Relaxed structures from a DFT study of an adlayer of chd on Ru(10-15)

They can include metastable forms and reference structures, such as a clean host or a free molecule. Learned potentials proposed many of the starting structures, and made any amorphous part.

A slab (C24H32Ru80), relaxed in rev-vdW-DF2 with the first 40 atoms held:
136
Lattice="12.5651 0 0 -1.1695 10.7792 0 0 0 25" pbc="T T F"
Ru 6.883 0.747 6
Ru 6.591 3.442 6
Ru 6.299 6.136 6
Ru 6.006 8.831 6
Ru 0.308 0.034 6.134
Ru 0.016 2.728 6.134
Ru -0.276 5.423 6.134
Ru -0.569 8.118 6.134
Ru 4.544 1.856 6.803
Ru 4.252 4.551 6.803
Ru 3.96 7.246 6.803
Ru 3.667 9.941 6.803
Ru 10.535 1.143 6.937
Ru 10.242 3.838 6.937
Ru 9.95 6.533 6.937
Ru 9.657 9.227 6.937
Ru 2.498 0.271 7.607
Ru 2.205 2.966 7.607
Ru 1.913 5.661 7.607
Ru 1.621 8.355 7.607
Ru 8.196 2.252 7.741
Ru 7.903 4.947 7.741
Ru 7.611 7.642 7.741
Ru 7.318 10.337 7.741
Ru 0.159 1.381 8.411
Ru -0.134 4.075 8.411
Ru -0.426 6.77 8.411
Ru -0.718 9.465 8.411
Ru 6.149 0.667 8.544
Ru 5.857 3.362 8.544
Ru 5.564 6.057 8.544
Ru 5.272 8.752 8.544
Ru 10.385 2.49 9.214
Ru 10.092 5.185 9.214
Ru 9.8 7.88 9.214
Ru 9.508 10.574 9.214
Ru 3.81 1.777 9.348
Ru 3.518 4.471 9.348
Ru 3.225 7.166 9.348
Ru 2.933 9.861 9.348
Ru 8.341 0.897 10.017
Ru 8.052 3.6 10.002
Ru 7.759 6.295 9.999
Ru 7.468 8.994 9.991
Ru 1.771 0.186 10.142
Ru 1.483 2.889 10.138
Ru 1.181 5.588 10.139
Ru 0.871 8.267 10.116
Ru 6 2.02 10.771
Ru 5.721 4.697 10.763
Ru 5.403 7.4 10.773
Ru 5.108 10.103 10.776
Ru 11.973 1.321 10.934
Ru 11.687 3.99 10.947
Ru 11.388 6.68 10.922
Ru 11.105 9.377 10.934
Ru 3.933 0.428 11.649
Ru 3.646 3.124 11.649
Ru 3.334 5.826 11.635
Ru 3.021 8.52 11.61
Ru 9.619 2.407 11.696
Ru 9.327 5.109 11.709
Ru 9.052 7.803 11.72
Ru 8.745 10.491 11.73
Ru 1.587 1.564 12.316
Ru 1.315 4.252 12.321
Ru 0.968 6.907 12.335
Ru 7.289 3.509 12.445
Ru 6.96 6.165 12.447
Ru 0.691 9.643 12.449
Ru 7.538 0.823 12.476
Ru 6.718 8.861 12.463
Ru 11.832 2.651 13.147
Ru 10.902 10.752 13.069
Ru 11.552 5.314 13.153
Ru 4.739 7.341 13.249
Ru 11.233 8.067 13.161
Ru 5.253 1.965 13.316
Ru 5.005 4.646 13.289
Ru 4.42 10.02 13.27
H 8.786 2.707 14.319
H 8.126 7.594 14.466
C 7.305 8.332 14.5
H 8.019 0.592 14.568
H 2.036 8.12 14.562
C 1.053 8.601 14.615
C 0.979 10.017 14.641
H 0.443 0.633 14.673
H 2.32 2.303 14.691
H 1.93 10.555 14.665
H 2.263 4.573 14.787
H 8.63 4.934 14.887
C -0.096 7.78 14.945
H 8.66 9.952 14.923
C 6.033 7.722 14.964
C 10.769 2.266 15.053
C 9.415 2.929 15.211
C 10.751 5.13 15.175
H 0.123 6.748 15.211
H 10.758 1.194 15.274
C 4.349 1.983 15.335
C 11.98 2.967 15.309
C 11.969 4.408 15.285
C 4.305 4.881 15.345
C 11.236 8.431 15.314
C 4.98 8.649 15.276
C 7.72 9.539 15.328
C 5.218 10.079 15.252
C 5.563 2.716 15.405
C 5.537 4.172 15.386
C 6.639 10.613 15.378
C -0.179 10.681 15.358
C 3.002 2.65 15.496
C 2.979 4.188 15.541
C 9.437 4.443 15.462
H 6.083 6.79 15.537
H 0.319 4.908 15.605
H 10.772 6.145 15.563
H 4.361 0.962 15.716
H 6.481 2.231 15.747
H 0.294 2.468 15.715
H 6.458 4.693 15.661
H 4.307 5.918 15.687
H 10.444 7.812 15.752
H 4.1 8.29 15.825
H 4.496 10.633 15.861
C 11.407 9.741 16.049
H 1.39 0.616 16.098
H 8.899 2.436 16.055
H 10.444 10.246 16.22
H 7.899 0.421 16.312
H 2.57 2.271 16.442
H 7.928 9.192 16.364
H 2.58 4.511 16.523
H 9.215 4.631 16.532
H -0.762 9.499 17.058

A slab (C30H40Ru80), relaxed in rev-vdW-DF2 with the first 40 atoms held:
150
Lattice="12.5651 0 0 -1.1695 10.7792 0 0 0 25" pbc="T T F"
Ru 6.883 0.747 6
Ru 6.591 3.442 6
Ru 6.299 6.136 6
Ru 6.006 8.831 6
Ru 0.308 0.034 6.134
Ru 0.016 2.728 6.134
Ru -0.276 5.423 6.134
Ru -0.569 8.118 6.134
Ru 4.544 1.856 6.803
Ru 4.252 4.551 6.803
Ru 3.96 7.246 6.803
Ru 3.667 9.941 6.803
Ru 10.535 1.143 6.937
Ru 10.242 3.838 6.937
Ru 9.95 6.533 6.937
Ru 9.657 9.227 6.937
Ru 2.498 0.271 7.607
Ru 2.205 2.966 7.607
Ru 1.913 5.661 7.607
Ru 1.621 8.355 7.607
Ru 8.196 2.252 7.741
Ru 7.903 4.947 7.741
Ru 7.611 7.642 7.741
Ru 7.318 10.337 7.741
Ru 0.159 1.381 8.411
Ru -0.134 4.075 8.411
Ru -0.426 6.77 8.411
Ru -0.718 9.465 8.411
Ru 6.149 0.667 8.544
Ru 5.857 3.362 8.544
Ru 5.564 6.057 8.544
Ru 5.272 8.752 8.544
Ru 10.385 2.49 9.214
Ru 10.092 5.185 9.214
Ru 9.8 7.88 9.214
Ru 9.508 10.574 9.214
Ru 3.81 1.777 9.348
Ru 3.518 4.471 9.348
Ru 3.225 7.166 9.348
Ru 2.933 9.861 9.348
Ru 8.337 0.907 10.015
Ru 8.055 3.601 10.007
Ru 7.746 6.297 10.028
Ru 7.478 8.987 9.995
Ru 1.747 0.196 10.11
Ru 1.486 2.877 10.122
Ru 1.184 5.587 10.114
Ru 0.892 8.296 10.131
Ru 6.011 2.022 10.763
Ru 5.697 4.702 10.788
Ru 5.393 7.41 10.774
Ru 5.124 10.11 10.804
Ru 11.978 1.325 10.924
Ru 11.385 6.698 10.934
Ru 11.686 3.979 10.965
Ru 11.093 9.367 10.96
Ru 3.919 0.389 11.595
Ru 3.633 3.121 11.626
Ru 3.349 5.827 11.573
Ru 3.062 8.498 11.647
Ru 9.65 2.407 11.692
Ru 9.34 5.088 11.688
Ru 8.787 10.511 11.7
Ru 8.984 7.784 11.825
Ru 1.553 1.522 12.334
Ru 1.315 4.225 12.305
Ru 0.985 6.915 12.297
Ru 6.716 8.916 12.411
Ru 0.71 9.616 12.443
Ru 7.299 3.505 12.452
Ru 7.625 0.807 12.576
Ru 6.919 6.119 12.574
Ru 11.665 5.344 13.084
Ru 11.206 7.975 13.133
Ru 5.247 1.943 13.196
Ru 10.954 10.713 13.174
Ru 11.929 2.725 13.26
Ru 4.851 4.587 13.346
Ru 4.394 10.009 13.3
Ru 4.564 7.29 13.37
C 8.271 8.129 14.012
H 8.034 9.218 14.083
H 2.202 4.416 14.217
H 9.406 5.076 14.297
H 2.002 6.861 14.348
H 2.936 0.909 14.363
C 7.176 7.244 14.432
C 2.098 0.208 14.463
C 7.583 1.993 14.545
H 8.082 2.985 14.509
C 3.106 4.979 14.546
C 8.382 0.804 14.65
H 9.468 0.922 14.58
C 2.98 6.432 14.635
C 9.622 7.873 14.593
H 2.298 9.349 14.589
C 1.224 9.586 14.578
C 7.44 5.866 14.706
C 0.799 0.737 14.82
H 11.196 5.131 14.841
H 5.239 9.341 14.792
H 9.951 3.117 14.876
H 6.291 7.711 14.886
H -0.132 7.878 14.867
H 0.739 1.806 15.039
C 11.839 4.187 15.022
H 9.971 8.815 15.036
C 6.221 1.974 15.067
C 8.842 5.514 15.146
C 5.563 0.677 15.183
H 6.647 5.327 15.23
C 10.966 3.064 15.269
C 11.227 10.584 15.339
C 4.034 4.28 15.368
H 3.813 3.216 15.52
C 3.83 7.182 15.489
C 0.357 8.709 15.465
C 5.255 10.266 15.534
C 9.568 6.765 15.639
H 4.596 0.69 15.699
H 5.892 2.812 15.68
C 6.722 10.629 15.723
H 11.508 0.252 15.787
H 1.065 5.194 15.774
H 3.462 8.171 15.778
H 7.342 9.723 15.791
H 8.806 4.753 15.944
H 10.576 6.527 16.016
C 0.229 4.588 16.143
H 0.992 8.151 16.179
C -0.718 9.493 16.2
H 4.835 9.757 16.42
C 11.111 2.345 16.527
H 1.545 2.886 16.496
H 5.721 6.812 16.514
H 9.003 7.156 16.514
C 4.574 4.959 16.614
C 4.665 6.504 16.569
H 11.092 8.811 16.619
H 7.985 0.361 16.705
H 10.297 1.672 16.814
H -0.358 5.259 16.805
H 5.555 4.54 16.905
C 0.73 3.431 17.012
H -0.254 10.001 17.071
C 12.165 2.507 17.358
H 3.89 4.673 17.438
H 4.314 6.896 17.541
H 1.192 3.838 17.927
H 12.209 1.948 18.297

A slab (C30H40Ru80), relaxed in rev-vdW-DF2 with the first 40 atoms held:
150
Lattice="12.5651 0 0 -1.1695 10.7792 0 0 0 25" pbc="T T F"
Ru 6.883 0.747 6
Ru 6.591 3.442 6
Ru 6.299 6.136 6
Ru 6.006 8.831 6
Ru 0.308 0.034 6.134
Ru 0.016 2.728 6.134
Ru -0.276 5.423 6.134
Ru -0.569 8.118 6.134
Ru 4.544 1.856 6.803
Ru 4.252 4.551 6.803
Ru 3.96 7.246 6.803
Ru 3.667 9.941 6.803
Ru 10.535 1.143 6.937
Ru 10.242 3.838 6.937
Ru 9.95 6.533 6.937
Ru 9.657 9.227 6.937
Ru 2.498 0.271 7.607
Ru 2.205 2.966 7.607
Ru 1.913 5.661 7.607
Ru 1.621 8.355 7.607
Ru 8.196 2.252 7.741
Ru 7.903 4.947 7.741
Ru 7.611 7.642 7.741
Ru 7.318 10.337 7.741
Ru 0.159 1.381 8.411
Ru -0.134 4.075 8.411
Ru -0.426 6.77 8.411
Ru -0.718 9.465 8.411
Ru 6.149 0.667 8.544
Ru 5.857 3.362 8.544
Ru 5.564 6.057 8.544
Ru 5.272 8.752 8.544
Ru 10.385 2.49 9.214
Ru 10.092 5.185 9.214
Ru 9.8 7.88 9.214
Ru 9.508 10.574 9.214
Ru 3.81 1.777 9.348
Ru 3.518 4.471 9.348
Ru 3.225 7.166 9.348
Ru 2.933 9.861 9.348
Ru 8.336 0.906 10.014
Ru 8.053 3.602 10.005
Ru 7.746 6.298 10.03
Ru 7.48 8.986 9.995
Ru 1.748 0.197 10.11
Ru 1.485 2.877 10.123
Ru 1.183 5.587 10.114
Ru 0.891 8.296 10.133
Ru 6.01 2.022 10.762
Ru 5.697 4.702 10.787
Ru 5.393 7.409 10.775
Ru 5.123 10.108 10.803
Ru 11.979 1.319 10.916
Ru 11.383 6.699 10.941
Ru 11.684 3.984 10.961
Ru 11.092 9.371 10.966
Ru 3.92 0.391 11.594
Ru 3.632 3.12 11.628
Ru 3.35 5.827 11.573
Ru 3.063 8.497 11.646
Ru 9.646 2.406 11.688
Ru 9.339 5.088 11.688
Ru 8.787 10.511 11.699
Ru 8.988 7.784 11.831
Ru 1.546 1.52 12.339
Ru 1.307 4.227 12.305
Ru 0.987 6.913 12.298
Ru 6.716 8.916 12.411
Ru 0.71 9.617 12.441
Ru 7.3 3.505 12.453
Ru 7.62 0.806 12.568
Ru 6.927 6.117 12.577
Ru 11.67 5.346 13.096
Ru 11.216 7.983 13.138
Ru 5.247 1.942 13.196
Ru 11.894 2.708 13.224
Ru 10.961 10.728 13.184
Ru 4.854 4.59 13.344
Ru 4.397 10.006 13.302
Ru 4.566 7.29 13.37
C 8.295 8.133 14.005
H 8.038 9.219 14.068
H 2.203 4.447 14.201
H 9.492 5.147 14.265
H 2.991 0.899 14.354
H 2.004 6.876 14.365
C 7.209 7.236 14.431
C 2.14 0.216 14.458
C 7.566 1.988 14.548
H 8.058 2.983 14.521
C 3.11 4.995 14.54
C 8.371 0.801 14.636
H 9.455 0.922 14.55
C 2.984 6.445 14.645
C 9.645 7.908 14.606
H 2.304 9.33 14.578
C 1.235 9.587 14.571
H 9.918 3.183 14.714
C 7.496 5.863 14.705
C 0.856 0.773 14.819
H 5.246 9.322 14.783
H 11.37 5.132 14.929
H 6.325 7.695 14.893
H -0.149 7.905 14.878
C 11.865 4.091 15.002
H 9.974 8.858 15.047
H 0.821 1.841 15.053
C 6.207 1.956 15.074
C 8.91 5.539 15.13
C 5.561 0.652 15.184
C 10.895 3.037 15.181
H 6.719 5.31 15.238
C 11.266 10.644 15.35
C 4.029 4.281 15.358
H 3.793 3.22 15.507
C 3.844 7.185 15.495
C 0.358 8.731 15.468
C 5.262 10.248 15.53
C 9.607 6.796 15.647
H 4.594 0.655 15.7
H 5.872 2.787 15.69
C 6.727 10.619 15.711
H 11.576 0.344 15.821
H 3.483 8.174 15.793
H 7.354 9.718 15.774
H 1.181 3.442 15.898
H 8.902 4.754 15.903
H 0.897 5.176 15.982
H 10.619 6.568 16.022
C 0.396 4.199 16.061
H 0.987 8.166 16.181
C -0.697 9.539 16.206
H 4.85 9.733 16.415
C 10.836 2.344 16.464
H 5.746 6.785 16.49
H 9.031 7.167 16.524
H 10.126 1.521 16.579
C 4.572 4.952 16.608
C 4.686 6.495 16.562
H 11.099 8.874 16.629
H 7.991 0.351 16.693
H 5.546 4.519 16.903
H -0.219 10.036 17.076
H 3.879 4.676 17.428
C 11.5 2.798 17.549
C -0.169 3.999 17.474
H 4.358 6.891 17.54
H 11.824 4.898 17.788
H 0.663 3.914 18.194
H 11.337 2.328 18.522

A slab (C30H40Ru80), relaxed in rev-vdW-DF2 with the first 40 atoms held:
150
Lattice="12.5651 0 0 -1.1695 10.7792 0 0 0 25" pbc="T T F"
Ru 6.883 0.747 6
Ru 6.591 3.442 6
Ru 6.299 6.136 6
Ru 6.006 8.831 6
Ru 0.308 0.034 6.134
Ru 0.016 2.728 6.134
Ru -0.276 5.423 6.134
Ru -0.569 8.118 6.134
Ru 4.544 1.856 6.803
Ru 4.252 4.551 6.803
Ru 3.96 7.246 6.803
Ru 3.667 9.941 6.803
Ru 10.535 1.143 6.937
Ru 10.242 3.838 6.937
Ru 9.95 6.533 6.937
Ru 9.657 9.227 6.937
Ru 2.498 0.271 7.607
Ru 2.205 2.966 7.607
Ru 1.913 5.661 7.607
Ru 1.621 8.355 7.607
Ru 8.196 2.252 7.741
Ru 7.903 4.947 7.741
Ru 7.611 7.642 7.741
Ru 7.318 10.337 7.741
Ru 0.159 1.381 8.411
Ru -0.134 4.075 8.411
Ru -0.426 6.77 8.411
Ru -0.718 9.465 8.411
Ru 6.149 0.667 8.544
Ru 5.857 3.362 8.544
Ru 5.564 6.057 8.544
Ru 5.272 8.752 8.544
Ru 10.385 2.49 9.214
Ru 10.092 5.185 9.214
Ru 9.8 7.88 9.214
Ru 9.508 10.574 9.214
Ru 3.81 1.777 9.348
Ru 3.518 4.471 9.348
Ru 3.225 7.166 9.348
Ru 2.933 9.861 9.348
Ru 8.336 0.907 10.015
Ru 8.054 3.601 10.007
Ru 7.746 6.297 10.028
Ru 7.479 8.987 9.995
Ru 1.747 0.196 10.11
Ru 1.486 2.877 10.122
Ru 1.184 5.587 10.114
Ru 0.892 8.296 10.131
Ru 6.011 2.022 10.763
Ru 5.696 4.702 10.788
Ru 5.393 7.41 10.774
Ru 5.124 10.11 10.804
Ru 11.978 1.325 10.924
Ru 11.385 6.698 10.935
Ru 11.686 3.979 10.965
Ru 11.093 9.367 10.96
Ru 3.919 0.389 11.595
Ru 3.633 3.121 11.626
Ru 3.349 5.827 11.573
Ru 3.062 8.498 11.647
Ru 9.65 2.407 11.692
Ru 9.34 5.088 11.687
Ru 8.787 10.511 11.7
Ru 8.984 7.783 11.825
Ru 1.553 1.522 12.333
Ru 1.314 4.225 12.305
Ru 0.985 6.915 12.297
Ru 6.716 8.916 12.411
Ru 0.71 9.616 12.442
Ru 7.299 3.505 12.452
Ru 7.625 0.807 12.576
Ru 6.919 6.119 12.574
Ru 11.665 5.344 13.084
Ru 11.206 7.975 13.133
Ru 5.247 1.943 13.197
Ru 10.953 10.712 13.174
Ru 11.928 2.725 13.259
Ru 4.85 4.587 13.346
Ru 4.393 10.008 13.299
Ru 4.563 7.289 13.37
C 8.27 8.127 14.011
H 8.032 9.216 14.083
H 2.2 4.415 14.215
H 9.408 5.076 14.294
H 2.001 6.86 14.348
H 2.935 0.91 14.363
C 7.175 7.241 14.432
C 2.097 0.208 14.464
C 7.583 1.992 14.546
H 8.083 2.982 14.51
C 3.104 4.977 14.545
C 8.381 0.802 14.65
H 9.467 0.918 14.58
C 2.979 6.43 14.635
C 9.621 7.872 14.592
H 2.298 9.35 14.589
C 1.224 9.586 14.578
C 7.44 5.863 14.706
C 0.798 0.736 14.821
H 11.199 5.13 14.842
H 5.234 9.338 14.792
H 9.949 3.119 14.87
H 6.29 7.708 14.887
H -0.131 7.877 14.865
H 0.736 1.806 15.039
C 11.839 4.185 15.022
H 9.968 8.814 15.037
C 6.221 1.973 15.068
C 8.842 5.512 15.144
C 5.562 0.677 15.183
H 6.648 5.322 15.229
C 10.963 3.064 15.267
C 11.226 10.583 15.339
C 4.032 4.277 15.367
H 3.811 3.213 15.517
C 3.829 7.179 15.489
C 0.358 8.707 15.463
C 5.252 10.265 15.534
C 9.568 6.764 15.638
H 4.594 0.69 15.698
H 5.893 2.811 15.68
C 6.72 10.625 15.723
H 11.507 0.25 15.787
H 1.068 5.185 15.779
H 3.46 8.168 15.779
H 7.338 9.719 15.79
H 8.809 4.75 15.941
H 10.575 6.527 16.015
C 0.229 4.582 16.146
H 0.993 8.149 16.177
C -0.718 9.491 16.199
H 4.832 9.757 16.42
C 11.103 2.344 16.523
H 1.539 2.876 16.503
H 5.722 6.803 16.509
H 9.002 7.154 16.513
C 4.568 4.957 16.615
C 4.665 6.501 16.568
H 11.092 8.808 16.617
H 7.984 0.356 16.705
H 10.287 1.672 16.808
H -0.358 5.255 16.807
H 5.545 4.534 16.912
C 0.723 3.423 17.016
H -0.255 9.998 17.071
C 12.155 2.501 17.358
H 3.877 4.674 17.435
H 4.319 6.895 17.541
H 1.183 3.829 17.933
H 12.194 1.94 18.295

A slab (C30H40Ru80), relaxed in rev-vdW-DF2 with the first 40 atoms held:
150
Lattice="12.5651 0 0 -1.1695 10.7792 0 0 0 25" pbc="T T F"
Ru 6.883 0.747 6
Ru 6.591 3.442 6
Ru 6.299 6.136 6
Ru 6.006 8.831 6
Ru 0.308 0.034 6.134
Ru 0.016 2.728 6.134
Ru -0.276 5.423 6.134
Ru -0.569 8.118 6.134
Ru 4.544 1.856 6.803
Ru 4.252 4.551 6.803
Ru 3.96 7.246 6.803
Ru 3.667 9.941 6.803
Ru 10.535 1.143 6.937
Ru 10.242 3.838 6.937
Ru 9.95 6.533 6.937
Ru 9.657 9.227 6.937
Ru 2.498 0.271 7.607
Ru 2.205 2.966 7.607
Ru 1.913 5.661 7.607
Ru 1.621 8.355 7.607
Ru 8.196 2.252 7.741
Ru 7.903 4.947 7.741
Ru 7.611 7.642 7.741
Ru 7.318 10.337 7.741
Ru 0.159 1.381 8.411
Ru -0.134 4.075 8.411
Ru -0.426 6.77 8.411
Ru -0.718 9.465 8.411
Ru 6.149 0.667 8.544
Ru 5.857 3.362 8.544
Ru 5.564 6.057 8.544
Ru 5.272 8.752 8.544
Ru 10.385 2.49 9.214
Ru 10.092 5.185 9.214
Ru 9.8 7.88 9.214
Ru 9.508 10.574 9.214
Ru 3.81 1.777 9.348
Ru 3.518 4.471 9.348
Ru 3.225 7.166 9.348
Ru 2.933 9.861 9.348
Ru 8.337 0.901 10.018
Ru 8.052 3.608 10.009
Ru 7.751 6.294 10.024
Ru 7.458 8.989 10
Ru 1.759 0.199 10.12
Ru 1.485 2.88 10.121
Ru 1.197 5.584 10.104
Ru 0.892 8.292 10.112
Ru 6.01 2.028 10.768
Ru 5.707 4.708 10.791
Ru 5.415 7.402 10.799
Ru 5.131 10.093 10.8
Ru 11.968 1.333 10.922
Ru 11.397 6.707 10.911
Ru 11.092 9.373 10.927
Ru 11.681 3.991 10.956
Ru 3.911 0.403 11.6
Ru 3.634 3.142 11.645
Ru 3.369 5.821 11.576
Ru 3.049 8.504 11.63
Ru 9.638 2.41 11.695
Ru 9.329 5.103 11.714
Ru 9.027 7.799 11.726
Ru 8.751 10.492 11.731
Ru 1.567 1.565 12.323
Ru 1.301 4.231 12.301
Ru 0.997 6.895 12.273
Ru 7.306 3.511 12.448
Ru 0.691 9.642 12.398
Ru 6.71 8.902 12.45
Ru 7.604 0.789 12.581
Ru 7.012 6.206 12.634
Ru 11.614 5.353 13.086
Ru 11.323 7.987 13.128
Ru 10.894 10.77 13.079
Ru 5.229 1.952 13.193
Ru 11.911 2.713 13.207
Ru 4.358 10.011 13.278
Ru 4.907 4.621 13.394
Ru 4.525 7.318 13.36
H 2.182 4.362 14.158
H 2.041 6.801 14.231
H 8.116 2.81 14.486
C 3.075 4.92 14.525
H 2.366 0.693 14.592
H 9.364 0.678 14.649
C 7.553 1.868 14.566
C 2.977 6.368 14.607
C 7.152 7.078 14.626
C 1.019 9.309 14.578
C 0.495 10.625 14.618
C 8.271 0.638 14.692
H 9.855 2.987 14.706
H 10.442 8.208 14.719
H 2.099 9.156 14.654
H 10.912 5.106 14.794
C 7.011 5.647 14.751
H 6.202 7.65 14.761
C 0.115 8.188 14.839
H 4.95 9.281 14.833
C 0.298 0.079 15.049
C 11.636 4.192 14.966
H 5.984 5.314 15.024
C 6.184 1.956 15.063
H 8.999 4.888 15.051
H 0.591 7.258 15.148
H 8.548 8.724 15.083
C 5.429 0.713 15.161
C 10.847 2.995 15.158
H 0.143 1.095 15.407
C 3.946 4.211 15.383
C 8.228 7.727 15.393
H 3.738 3.141 15.497
C 3.763 7.121 15.511
C 11.357 8.408 15.468
C 5.026 10.253 15.537
H 4.438 0.789 15.625
C 8.055 4.961 15.611
H 5.902 2.816 15.67
H 0.862 5.188 15.72
C 6.51 10.503 15.746
H 3.361 8.097 15.794
H 7.039 9.551 15.823
H 7.742 3.949 15.889
C 11.123 9.816 15.995
H 1.283 2.788 16.104
C 0.041 4.554 16.083
H 11.139 7.617 16.198
H 10.051 10 16.176
C 10.981 2.252 16.402
H 4.557 9.786 16.422
C 8.667 7.176 16.541
C 4.535 6.432 16.628
H 5.594 6.732 16.616
H 7.802 0.225 16.732
H 10.182 1.553 16.665
C 4.419 4.885 16.664
C 0.599 3.321 16.8
H -0.523 5.16 16.822
C 8.324 5.762 16.895
H 5.372 4.45 17.017
H -0.937 9.903 16.983
C 12.047 2.411 17.217
H 9.31 7.745 17.218
H 3.675 4.605 17.435
H 9.157 5.29 17.445
H 7.452 5.716 17.578
H 4.142 6.824 17.583
H 1.214 3.629 17.661
H 12.125 1.849 18.151
